Relaxed point defects in Cd3PbSi2O9 (P21/c)

Each is one defect in a periodic cell, named by the atoms that it adds and removes. Nearby atoms may have rearranged, and its site needn't be the most stable one. Unless it was free, the lattice is the bulk crystal's, which may come from another functional.

Na in place of one Cd atom (Cd23NaO72Pb8Si16, charge -1), loosely relaxed in r2SCAN:
120
Lattice="-7.405 0 10.1566 7.2938 0 10.2849 -7.3494 10.2802 -0.0642" pbc="T T T"
O -0.829 1.152 0.037
O -4.601 6.584 0.157
Si -4.382 6.459 1.743
O -4.945 5.064 2.373
O -2.756 2.639 2.456
O -6.615 10.194 2.538
O -4.787 7.81 2.556
Si -3.019 1.267 3.306
Si 1.175 1.288 3.37
Cd -2.782 4.394 3.875
Cd -6.468 8.402 4.066
O -2.803 1.479 4.881
O 0.939 1.245 4.955
O -4.724 3.987 5.048
O -6.561 6.307 4.991
O -2.681 6.309 5.122
O -0.854 3.981 5.171
O -8.33 8.902 5.205
O -4.629 8.8 5.282
Cd -0.925 1.888 6.062
Cd 2.724 1.95 6.168
Cd -4.616 1.996 6.152
Pb -8.295 5.846 6.233
Pb -0.974 5.843 6.31
Cd -4.631 5.861 6.314
Si -8.583 9.041 6.777
Si -4.403 8.962 6.86
O -10.169 9.316 7.088
O -2.806 9.158 7.177
O -5.105 0.06 7.361
O -0.585 0.08 7.526
O 2.363 0.079 7.533
O -2.665 2.515 7.546
O -8.205 7.642 7.544
O -6.615 2.506 7.623
O -0.757 7.642 7.579
O 0.777 2.486 7.706
O -6.778 5.232 7.687
O -4.804 7.622 7.701
O 0.473 5.201 7.808
O -2.474 5.261 7.802
O 2.726 4.175 8.135
O -4.63 4.078 8.185
Si -3.027 3.844 8.444
Si -6.235 3.886 8.442
Si 1.146 3.888 8.474
Pb -6.482 0.721 8.941
Pb 0.88 0.697 9.023
Cd 4.554 0.729 9.043
Cd -2.795 0.797 9.003
Cd -10.166 7.104 9.075
Cd -6.501 7.019 9.189
Cd 0.865 7.031 9.221
Cd -2.821 7.116 9.155
O -2.724 3.648 9.99
O 0.917 3.747 10.046
O -6.571 3.756 9.979
O -4.758 1.112 10.062
O 4.509 3.678 10.05
O -10.036 9.113 10.136
O -6.595 9.113 10.123
O 2.598 1.143 10.199
O -0.855 1.155 10.257
O -8.354 6.509 10.315
O -2.692 9.11 10.253
O -0.999 6.531 10.376
O -4.647 6.606 10.4
Cd -8.351 3.235 11.142
Na -4.688 3.152 11.208
Cd -0.937 3.242 11.204
Cd 2.701 3.168 11.297
Cd -12.007 9.56 11.297
Pb -8.364 9.584 11.349
Cd -4.651 9.499 11.351
Pb -0.944 9.578 11.404
Si -8.598 6.411 11.888
Si -1.232 6.393 11.949
Si -4.422 6.415 11.979
O -10.189 6.277 12.218
O -2.82 6.152 12.285
O -8.04 5.075 12.611
O -5.05 5.058 12.607
O -0.57 5.081 12.626
O -8.147 7.798 12.639
O -0.848 7.795 12.717
O 0.871 2.651 12.804
O -4.764 7.794 12.798
O -9.982 10.139 12.803
O -6.909 2.62 12.881
O -2.343 2.59 12.869
O -6.969 10.243 12.877
O -2.321 10.214 12.965
O -4.636 1.433 13.174
O 2.704 0.836 13.295
Si 1.132 1.238 13.594
Si -3.039 1.305 13.552
Pb -6.519 4.422 14.048
Cd -2.857 4.388 14.063
Pb 0.862 4.427 14.136
Cd -10.21 8.301 14.195
Cd -2.827 8.291 14.231
Cd -6.514 8.376 14.275
O -2.868 1.285 15.155
O 0.876 1.423 15.157
O -6.63 6.289 15.222
O -4.801 3.959 15.251
O -2.721 6.284 15.337
O -0.887 3.978 15.367
O -8.375 8.924 15.412
O -4.657 8.748 15.476
Cd -1.013 1.895 16.283
Cd -4.681 5.887 16.462
Si -8.618 9.028 16.988
Si -4.453 8.977 17.053
O -0.715 0.099 17.764
O -2.755 2.49 17.79
O -4.775 7.616 17.905
O -2.425 5.22 18.048
Si -3.098 3.851 18.625
O -6.663 9.102 20.291

Na in place of one Cd atom (Cd23NaO72Pb8Si16, charge +1), loosely relaxed in r2SCAN:
120
Lattice="-7.405 0 10.1566 7.2938 0 10.2849 -7.3494 10.2802 -0.0642" pbc="T T T"
O -4.594 6.683 0.236
Si -4.333 6.362 1.792
O -5.057 5.018 2.327
O -2.775 2.604 2.441
O -6.525 10.209 2.48
O -4.619 7.686 2.702
Si -3.046 1.225 3.277
Si 1.183 1.316 3.343
Cd -2.825 4.318 3.929
Cd -6.45 8.384 4.128
O -2.813 1.439 4.85
O 0.954 1.207 4.927
O -4.759 3.993 5.056
O -0.838 3.986 5.077
O -6.569 6.266 5.078
O -2.659 6.252 5.13
O -8.358 8.972 5.152
O -4.613 8.737 5.342
Cd -0.921 1.88 5.974
Cd -4.611 1.945 6.08
Cd 2.692 1.97 6.175
Cd -4.59 5.959 6.234
Pb -8.325 5.81 6.309
Pb -0.922 5.82 6.285
Si -8.536 8.968 6.74
Si -4.377 8.992 6.906
O -10.124 8.837 7.141
O -2.791 9.366 7.205
O -7.879 7.64 7.426
O 2.273 0.089 7.511
O -6.484 2.458 7.514
O -2.768 2.514 7.457
O -0.754 0.073 7.55
O -0.878 7.612 7.63
O -4.757 0.105 7.696
O 0.68 5.207 7.702
O 0.539 2.476 7.75
O -2.304 5.206 7.843
O -4.67 7.634 7.773
O -7.041 5.074 8.035
O 2.741 3.736 8.113
O -4.601 4.278 8.102
Si -6.129 3.801 8.342
Si -3.009 3.842 8.388
Si 1.137 3.833 8.45
Pb -6.573 0.66 8.832
Cd -2.658 0.819 8.869
Pb 0.827 0.69 9.027
Cd 4.488 0.754 9.07
Cd -10.285 7.205 9.051
Cd -6.476 7.052 9.208
Cd -2.806 7.07 9.189
Cd 0.825 6.982 9.274
O -2.741 3.528 9.923
O -5.444 2.094 10.034
O -6.268 3.348 9.971
O 0.907 3.839 10.03
O -13.829 9.193 9.999
O -6.654 9.128 10.139
O -10.212 9.309 10.115
O 2.562 1.146 10.185
O -8.476 6.725 10.241
O 6.434 1.132 10.271
O -0.873 1.173 10.282
O -2.653 9.103 10.256
O -0.995 6.422 10.387
O -4.66 6.605 10.46
Cd -8.397 3.172 11.202
Cd -0.921 3.285 11.192
Cd 2.679 3.161 11.271
Cd -4.662 9.499 11.322
Cd -12.027 9.392 11.412
Pb -8.44 9.606 11.355
Pb -0.927 9.583 11.425
Na -4.284 3.274 11.503
Si -8.619 6.413 11.806
Si -4.39 6.53 12.045
Si -1.18 6.452 11.978
O -10.15 5.941 12.196
O -7.717 5.158 12.29
O -2.769 6.607 12.347
O -8.358 7.81 12.635
O -0.503 7.799 12.61
O -4.799 5.11 12.732
O -0.738 5.081 12.732
O 0.828 2.65 12.797
O -4.909 7.866 12.832
O -10.064 10.167 12.794
O -6.965 2.63 12.887
O -2.348 2.625 12.867
O -7.054 10.244 12.899
O -2.339 10.165 12.962
O -4.645 1.552 13.134
O 2.672 0.816 13.249
Si -3.061 1.344 13.546
Si 1.1 1.229 13.567
Pb -6.485 4.476 13.997
Cd -2.843 4.421 14.132
Pb 0.82 4.416 14.154
Cd -10.216 8.264 14.197
Cd -2.929 8.319 14.309
Cd -6.559 8.428 14.299
O -2.913 1.315 15.15
O 0.884 1.406 15.141
O -6.626 6.322 15.174
O -4.834 3.953 15.27
O -0.901 3.978 15.431
O -2.735 6.319 15.379
O -8.445 8.799 15.406
O -4.73 8.956 15.576
Cd -1.021 1.863 16.214
Cd -4.708 5.863 16.501
Si -8.646 8.983 16.974
Si -4.452 8.953 17.154
O -0.499 0.016 17.55
O -2.478 2.499 17.863
O -4.991 7.625 17.919
O -2.647 5.28 18.013
Si -3.057 3.808 18.636
O -2.855 3.726 20.23

Na in place of one Cd atom (Cd23NaO72Pb8Si16, charge +3), loosely relaxed in r2SCAN:
120
Lattice="-7.405 0 10.1566 7.2938 0 10.2849 -7.3494 10.2802 -0.0642" pbc="T T T"
O -4.597 6.54 0.133
Si -4.351 6.52 1.729
O -2.701 2.618 2.348
O -4.688 5.061 2.413
O -4.963 7.783 2.537
O -6.538 10.19 2.627
Si -2.997 1.231 3.166
Si 1.21 1.323 3.395
Cd -2.744 4.342 3.855
Cd -6.452 8.435 4.199
O -2.703 1.414 4.738
O 0.987 1.273 4.975
O -4.686 3.973 5.03
O -6.51 6.304 4.971
O -2.662 6.267 5.064
O -0.857 3.933 5.179
O -8.39 8.983 5.188
O -4.554 8.736 5.348
Cd -0.902 1.828 6.004
Cd -4.453 1.961 6.058
Cd 2.742 1.963 6.153
Pb -8.225 5.812 6.254
Pb -1.009 5.774 6.324
Cd -4.615 5.896 6.254
Si -8.616 8.924 6.767
Si -4.375 8.989 6.927
O -10.198 8.704 7.169
O -2.808 9.432 7.252
O -7.883 7.632 7.439
O 2.192 0.049 7.485
O -4.774 0.145 7.517
O -0.889 0.06 7.546
O -2.5 2.43 7.549
O -1.047 7.545 7.646
O 0.823 2.447 7.706
O -2.73 5.149 7.662
O -6.643 5.174 7.682
O -7.027 2.459 7.841
O -4.644 7.618 7.774
O 0.219 5.112 8.013
O -4.701 3.519 8.089
O 2.665 4.311 8.123
Si -3.086 3.707 8.362
Si -6.277 3.785 8.454
Si 1.121 3.858 8.502
Cd 5.011 1.027 8.753
Pb 0.695 0.613 8.898
Pb -6.375 0.662 8.936
Cd -2.806 0.716 8.975
Cd -2.904 6.878 9.1
Cd -10.137 7.134 9.121
Cd -6.443 7.011 9.225
Cd 0.79 7.006 9.255
O 4.529 3.487 9.904
O -2.791 3.72 9.949
O -6.458 3.816 10.046
O 1.004 3.607 10.081
O -13.844 9.089 10.06
O -6.655 9.139 10.053
O 3.499 0.265 10.187
O -4.739 1.153 10.189
O -10.018 9.12 10.165
O 2.499 1.137 10.327
O -0.88 1.183 10.273
O -8.322 6.411 10.286
O 6.504 1.001 10.37
O -4.589 6.748 10.53
O -1.188 7.071 10.481
Cd -8.324 3.246 11.108
Cd -4.6 3.154 11.207
Cd -0.91 3.263 11.191
Cd 2.782 3.267 11.329
Cd -11.92 9.553 11.39
Pb -8.328 9.601 11.392
Pb -0.74 9.517 11.558
Na -4.96 9.324 11.677
Si -8.554 6.457 11.869
Si -1.247 6.467 12.001
Si -4.374 6.356 12.081
O -10.145 6.69 12.187
O -2.77 5.945 12.321
O -0.306 5.209 12.353
O -5.094 4.945 12.504
O -7.884 7.786 12.548
O -8.183 5.068 12.643
O -2.396 2.629 12.762
O 0.863 2.694 12.831
O -9.983 10.13 12.813
O -2.392 10.137 12.76
O -6.895 2.624 12.867
O -0.92 7.809 12.899
O 0.355 0.009 13.016
O -4.69 7.582 13.073
O 2.712 0.899 13.238
O -4.611 1.487 13.168
Si -3.006 1.325 13.52
Si 1.168 1.275 13.61
Pb -6.565 4.46 14.053
Pb 0.929 4.492 14.068
Cd -2.841 4.343 14.162
Cd -10.21 8.256 14.173
Cd -2.878 8.305 14.289
Cd -6.507 8.37 14.345
O -2.803 1.365 15.112
O 0.982 1.443 15.199
O -4.817 3.989 15.225
O -0.839 4.007 15.286
O -6.659 6.273 15.281
O -2.688 6.268 15.384
O -8.431 8.819 15.447
O -4.677 8.985 15.486
Cd -0.931 1.906 16.179
Cd -4.682 5.931 16.438
Si -8.668 8.973 17.018
Si -4.501 8.943 17.076
O -2.823 2.667 17.558
O -7.883 10.241 17.676
O -5.206 7.667 17.778
O -2.421 5.321 18.083
Si -3.148 3.939 18.538

Na in place of one Cd atom (Cd23NaO72Pb8Si16, atomic moments summing to 0.9 μB), loosely relaxed in r2SCAN:
120
Lattice="-7.405 0 10.1566 7.2938 0 10.2849 -7.3494 10.2802 -0.0642" pbc="T T T"
O -0.83 1.16 0.035
O -4.588 6.595 0.151
Si -4.368 6.423 1.733
O -4.992 5.034 2.328
O -2.633 2.653 2.463
O -4.742 7.777 2.567
O -6.779 10.189 2.617
Si -3.01 1.292 3.294
Si 1.161 1.247 3.385
Cd -2.77 4.392 3.882
Cd -6.474 8.37 4.062
O -2.784 1.473 4.876
O 0.911 1.362 4.957
O -4.726 3.986 5.026
O -6.562 6.294 4.997
O -2.673 6.298 5.134
O -0.841 3.981 5.156
O -8.347 8.882 5.189
O -4.617 8.79 5.261
Cd -0.947 1.903 6.09
Cd -4.612 1.98 6.112
Cd 2.72 1.975 6.192
Pb -8.308 5.857 6.237
Cd -4.633 5.888 6.273
Pb -0.953 5.854 6.306
Si -8.579 9.031 6.761
Si -4.392 8.981 6.838
O -10.163 9.26 7.112
O -2.803 9.261 7.146
O -5.02 0.109 7.455
O -0.605 0.082 7.509
O 2.325 0.085 7.493
O -8.174 7.641 7.538
O -2.676 2.498 7.58
O -0.821 7.642 7.614
O -6.62 2.507 7.658
O 0.726 2.493 7.729
O -6.834 5.233 7.735
O -4.749 7.63 7.689
O -2.409 5.24 7.831
O 0.52 5.22 7.802
O -4.629 4.123 8.105
O 2.724 4.104 8.163
Si -6.219 3.9 8.426
Si -3.04 3.851 8.42
Si 1.136 3.884 8.488
Pb -6.479 0.718 8.955
Cd -2.8 0.741 8.984
Pb 0.866 0.679 9.015
Cd 4.545 0.721 9.055
Cd -10.157 7.132 9.073
Cd -2.835 7.113 9.146
Cd -6.483 7.064 9.188
Cd 0.862 7.054 9.234
O -2.815 3.675 9.999
O -6.465 3.754 9.999
O -4.759 1.166 10.14
O 2.627 1.256 10.104
O 0.894 3.77 10.067
O -6.629 9.134 10.083
O -10.058 9.122 10.183
O -2.656 9.121 10.175
O -0.878 1.171 10.252
O -8.352 6.511 10.31
O -1.009 6.53 10.372
O -4.645 6.585 10.398
Cd -8.321 3.242 11.143
Cd -4.644 3.151 11.237
Cd -0.973 3.233 11.208
Cd 2.702 3.157 11.313
Cd -12.005 9.542 11.335
Pb -8.317 9.581 11.356
Pb -0.975 9.581 11.436
Na -4.68 9.569 11.477
Si -8.597 6.389 11.884
Si -4.426 6.418 11.986
Si -1.247 6.385 11.95
O -10.185 6.153 12.211
O -2.827 6.127 12.265
O -5.033 4.998 12.55
O -7.967 5.066 12.581
O -0.604 5.064 12.633
O -8.212 7.784 12.65
O -2.679 2.644 12.705
O -0.855 7.782 12.709
O -6.667 2.634 12.778
O 0.705 2.644 12.821
O -4.778 7.716 12.872
O -9.804 10.179 12.863
O -6.887 10.212 12.865
O -2.424 10.194 12.926
O -4.653 1.049 13.212
O 2.695 1.058 13.271
Si -3.06 1.29 13.536
Si 1.11 1.251 13.597
Pb -6.499 4.432 14.073
Cd -2.842 4.399 14.101
Pb 0.844 4.417 14.139
Cd -10.177 8.292 14.185
Cd -2.89 8.298 14.228
Cd -6.501 8.366 14.25
O -2.846 1.454 15.119
O 0.862 1.414 15.17
O -6.616 6.295 15.231
O -4.788 3.97 15.258
O -0.906 3.983 15.373
O -2.737 6.3 15.354
O -8.359 8.889 15.421
O -4.687 8.841 15.5
Cd -0.997 1.905 16.311
Cd -4.688 5.889 16.496
Si -8.617 9.031 16.989
Si -4.459 8.998 17.075
O -0.658 0.085 17.751
O -2.716 2.479 17.836
O -4.823 7.639 17.909
O -2.469 5.231 18.04
Si -3.092 3.85 18.649
O -2.874 3.707 20.232
O -6.644 9.133 20.337

Na in place of one Cd atom (Cd23NaO72Pb8Si16, charge +2, atomic moments summing to 0.8 μB), loosely relaxed in r2SCAN:
120
Lattice="-7.405 0 10.1566 7.2938 0 10.2849 -7.3494 10.2802 -0.0642" pbc="T T T"
O -0.735 1.015 0.113
O -4.609 6.529 0.161
Si -4.355 6.53 1.756
O -2.698 2.614 2.325
O -4.687 5.079 2.45
O -4.961 7.797 2.56
O -6.537 10.191 2.631
Si -3.002 1.222 3.126
Si 1.21 1.322 3.403
Cd -2.753 4.324 3.873
Cd -6.45 8.447 4.224
O -2.706 1.383 4.698
O 0.99 1.247 4.98
O -4.694 3.965 5.045
O -6.516 6.311 4.975
O -2.661 6.266 5.077
O -0.852 3.92 5.189
O -8.4 9.005 5.186
O -4.55 8.751 5.371
Cd -0.913 1.808 5.984
Cd -4.444 1.945 6.034
Cd 2.735 1.957 6.165
Pb -8.23 5.819 6.244
Cd -4.612 5.902 6.25
Pb -1.019 5.772 6.322
Si -8.621 8.926 6.763
Si -4.377 8.996 6.952
O -10.199 8.688 7.168
O -2.812 9.45 7.295
O -7.872 7.64 7.426
O 2.17 0.045 7.502
O -4.769 0.137 7.523
O -2.515 2.43 7.53
O -0.91 0.062 7.55
O 0.818 2.442 7.711
O -2.735 5.147 7.675
O -6.657 5.172 7.686
O -1.053 7.549 7.659
O -4.643 7.616 7.787
O -7.044 2.457 7.851
O 0.206 5.108 8.019
O -4.712 3.513 8.098
O 2.657 4.316 8.13
Si -3.095 3.699 8.359
Si -6.287 3.784 8.455
Si 1.113 3.853 8.503
Cd 5.084 1.096 8.776
Pb 0.673 0.602 8.911
Pb -6.356 0.66 8.95
Cd -2.814 0.72 8.974
Cd -2.906 6.879 9.107
Cd -10.155 7.127 9.138
Cd -6.451 7.006 9.225
Cd 0.789 6.991 9.264
O -2.791 3.7 9.944
O -6.46 3.822 10.049
O 3.462 0.213 10.082
O 1.001 3.595 10.078
O -13.839 9.075 10.066
O -6.683 9.127 10.054
O -4.731 1.154 10.199
O 2.579 1.192 10.191
O -10.03 9.115 10.165
O -0.903 1.182 10.278
O -8.328 6.398 10.294
O -4.589 6.751 10.538
O -1.19 7.068 10.496
Cd -8.316 3.255 11.125
Cd -4.599 3.159 11.209
Cd -0.905 3.26 11.199
Cd 2.801 3.329 11.316
Cd -11.913 9.55 11.4
Pb -8.345 9.591 11.387
Na -4.99 9.291 11.641
Pb -0.73 9.509 11.563
Si -8.555 6.455 11.877
Si -1.249 6.466 12.017
Si -4.376 6.356 12.088
O -10.145 6.701 12.195
O -2.773 5.941 12.327
O -0.306 5.21 12.366
O -5.1 4.946 12.506
O -7.879 7.782 12.551
O -8.185 5.069 12.657
O -2.425 10.124 12.688
O -2.388 2.624 12.77
O 0.865 2.696 12.828
O -9.988 10.13 12.817
O -6.901 2.623 12.885
O -0.921 7.808 12.912
O 0.352 0.007 12.99
O -4.695 7.584 13.076
O 2.705 0.89 13.183
O -4.612 1.497 13.169
Si -3.007 1.326 13.525
Si 1.169 1.269 13.59
Pb -6.565 4.462 14.072
Pb 0.934 4.484 14.09
Cd -2.847 4.331 14.178
Cd -10.213 8.259 14.198
Cd -2.887 8.315 14.288
Cd -6.522 8.384 14.355
O -2.807 1.359 15.117
O 0.988 1.405 15.18
O -4.826 3.988 15.232
O -0.834 3.997 15.297
O -6.666 6.282 15.288
O -2.682 6.267 15.377
O -8.438 8.852 15.47
O -4.688 8.966 15.498
Cd -0.919 1.888 16.161
Cd -4.672 5.943 16.428
Si -8.677 8.981 17.041
Si -4.502 8.932 17.086
O -2.829 2.682 17.545
O -7.877 10.24 17.704
O -5.202 7.661 17.801
O -2.436 5.339 18.075
Si -3.151 3.951 18.528
O -2.849 3.499 20.045
